Relaxed crystal structures

Mn6CN2 (Pnnm), relaxed in r2SCAN+rVV10:
{"group": "Pnnm", "cell": {"a": 4.885, "b": 4.579, "c": 8.69}, "sites": [["Mn", "4g", 0.3222, 0.2639, 0], ["Mn", "8h", 0.3209, 0.2623, 0.3319], ["C", "2a", 0, 0, 0], ["N", "4e", 0, 0, 0.335]]}

Mn2(CN2)N (P-4m2), relaxed in r2SCAN+rVV10:
{"group": "P-4m2", "cell": {"a": 3.209, "c": 7.185}, "sites": [["Mn", "2g", 0, 0.5, 0.1528], ["N", "1a", 0, 0, 0], ["N", "2f", 0.5, 0.5, 0.3297], ["C", "1c", 0.5, 0.5, 0.5]]}

Mn2C (Pnnm), relaxed in r2SCAN+rVV10:
{"group": "Pnnm", "cell": {"a": 4.72, "b": 4.56, "c": 2.907}, "sites": [["Mn", "4g", 0.3185, 0.2795, 0], ["C", "2a", 0, 0, 0]]}

Mn9C2N4 (P42/mnm), relaxed in r2SCAN+rVV10:
{"group": "P4_2/mnm", "cell": {"a": 8.616, "c": 4.104}, "sites": [["Mn", "2a", 0, 0, 0], ["Mn", "4g", 0.3265, 0.6735, 0], ["Mn", "4f", 0.3491, 0.3491, 0], ["Mn", "8i", 0.3275, 0.0082, 0], ["C", "4g", 0.1598, 0.8402, 0], ["N", "8i", 0.5022, 0.175, 0]]}

Mn3N2 (I4/mmm), relaxed in r2SCAN+rVV10:
{"group": "I4/mmm", "cell": {"a": 2.951, "c": 12.018}, "sites": [["Mn", "2a", 0, 0, 0], ["Mn", "4e", 0, 0, 0.3337], ["N", "4e", 0, 0, 0.1605]]}

Mn4CN (I-4m2), relaxed in r2SCAN+rVV10:
{"group": "I-4m2", "cell": {"a": 4.038, "c": 8.365}, "sites": [["Mn", "4e", 0, 0, 0.2417], ["Mn", "4f", 0, 0.5, 0.0126], ["C", "2a", 0, 0, 0], ["N", "2c", 0, 0.5, 0.25]]}

Mn4CN (P4122), relaxed in r2SCAN+rVV10:
{"group": "P4_122", "cell": {"a": 5.785, "c": 7.999}, "sites": [["Mn", "8d", 0.2497, 0.0069, 1.0048], ["Mn", "8d", 0.2491, 0.5037, 1.0009], ["C", "4a", 0, 0.252, 0], ["N", "4b", 0.5, 0.2521, 0]]}

Cm4CN (P4122), relaxed in r2SCAN+rVV10:
{"group": "P4_122", "cell": {"a": 7.268, "c": 10.28}, "sites": [["Cm", "8d", 0.2508, 0.0167, 0.9939], ["Cm", "8d", 0.2509, 0.486, 0.9903], ["C", "4a", 0, 0.255, 0], ["N", "4b", 0.5, 0.2538, 0]]}

Mn4CN (I-4m2), relaxed in optB86b-vdW:
{"group": "I-4m2", "cell": {"a": 3.89, "c": 8.073}, "sites": [["Mn", "4e", 0, 0, 0.239], ["Mn", "4f", 0, 0.5, 0.0151], ["C", "2a", 0, 0, 0], ["N", "2c", 0, 0.5, 0.25]]}

Mn6C2N (I41/amd), relaxed in r2SCAN+rVV10:
{"group": "I4_1/amd", "origin": 1, "cell": {"a": 4.023, "c": 23.828}, "sites": [["Mn", "8e", 0, 0, 0.0857], ["Mn", "8e", 0, 0, 0.2518], ["Mn", "8e", 0, 0, 0.4186], ["C", "8e", 0, 0, 0.1691], ["N", "4a", 0, 0, 0]]}

Mn6CN2 (I41/amd), relaxed in r2SCAN+rVV10:
{"group": "I4_1/amd", "origin": 1, "cell": {"a": 4.001, "c": 24.455}, "sites": [["Mn", "8e", 0, 0, 0.0815], ["Mn", "8e", 0, 0, 0.2471], ["Mn", "8e", 0, 0, 0.4174], ["N", "8e", 0, 0, 0.1651], ["C", "4a", 0, 0, 0]]}

Mn10C2N3 (I41md), relaxed in r2SCAN+rVV10:
{"group": "I4_1md", "cell": {"a": 4.001, "c": 40.807}, "sites": [["Mn", "4a", 0, 0, 0.0509], ["Mn", "4a", 0, 0, 0.9504], ["Mn", "4a", 0, 0, 0.1497], ["Mn", "4a", 0, 0, 0.8506], ["Mn", "4a", 0, 0, 0.2487], ["Mn", "4a", 0, 0, 0.7528], ["Mn", "4a", 0, 0, 0.3498], ["Mn", "4a", 0, 0, 0.6501], ["Mn", "4a", 0, 0, 0.4523], ["Mn", "4a", 0, 0, 0.549], ["C", "4a", 0, 0, 0.0002], ["C", "4a", 0, 0, 0.1006], ["N", "4a", 0, 0, 0.1996], ["N", "4a", 0, 0, 0.9002], ["N", "4a", 0, 0, 0.8014]]}
